Tetragonal Sr2CuAuO4 from first principles

This crystal was derived from Ba2CuAuO4 (P4/mmm; itself a constructed crystal) by replacing Ba by Sr.

We optimised the atoms and lattice with plane-wave r2SCAN in our DFT code, keeping the symmetry. For comparison we relaxed it with PBEsol (our DFT code) and the machine-learned potential MACE-MPA-0.

Computing times, on virtual CPUs of a shared AMD EPYC server
Method | k-points | One run
r2SCAN (our DFT code) | 10×10×4 | 1.9 min on 1 CPU
PBEsol (our DFT code) | 10×10×4 | 71 s on 1 CPU
LAK (VASP) | 10×10×4 | not given
mBEEF (VASP) | 10×10×4 | not given
MACE-MPA-0 | n/a | under 1 s on 1 CPU
PBEsol+DMFT (w2dynamics) | 10×10×4 | not given
One run is the wall time to compute the 8-atom cell from scratch, at fixed geometry with those k-points, plus any analysis of its bands, orbitals and charges, which differs between methods. DMFT's k-points and times are for primitive cells, which can have fewer atoms, and one run covers its bands and all the iterations of its loop.

A machine-learned potential finds that this structure, once disturbed, distorts and gains at least 8 meV per atom. r2SCAN often misses the gap of magnetic compounds like this one. The density of states is a broadened average over interpolated bands, and can be 20% or more from the value at the Fermi level itself. The spins were started parallel, and another order may lie lower.

Tetragonal, P4/mmm (No. 123), with a = 3.693 Å, c = 8.845 Å
O 2f (0, 1/2, 0), 2h (1/2, 1/2, 0.276)
Cu 1c (1/2, 1/2, 0)
Sr 2g (0, 0, 0.212)
Au 1d (1/2, 1/2, 1/2)

Property | r2SCAN | PBEsol | MACE-MPA-0
Formation energy (eV/atom) | −1.789 | −1.645 | −1.728
Spin moment per atom (μB) | 0.03 | 0.02 | n/a
Volume per atom (Å³) | 15.08 | 14.87 | 15.70
Bulk modulus (GPa) | n/a | 88 | 74
Density of states at E_F (states/eV per atom) | 0.60 | 0.82 | n/a
Shear modulus (GPa) | n/a | 33 | 23

It has no band gap in r2SCAN, and the states at the Fermi level are mainly O p and Au d. The hybrid HISS in our DFT code has no result, as its electronic state failed the program's own checks. The hybrid HSE06 in our DFT code has no result, as its electronic state failed the program's own checks. Dynamical mean-field theory (PBEsol+DMFT in w2dynamics; U = 9.4 eV and J = 0.98 eV on Cu d; a static U of 8 eV on O p) describes the paramagnet at 600 K. Such results depend on U and J, and some true Mott insulators stay metals. The paramagnet is a Fermi liquid. It has a mass enhancement of 1.0 and no large unscreened d moment.

At 0 K, r2SCAN finds no imaginary vibration at the zone centre, though MACE-MPA-0 finds it unstable, with imaginary vibration in a supercell of 32 atoms (down to 92i cm⁻¹).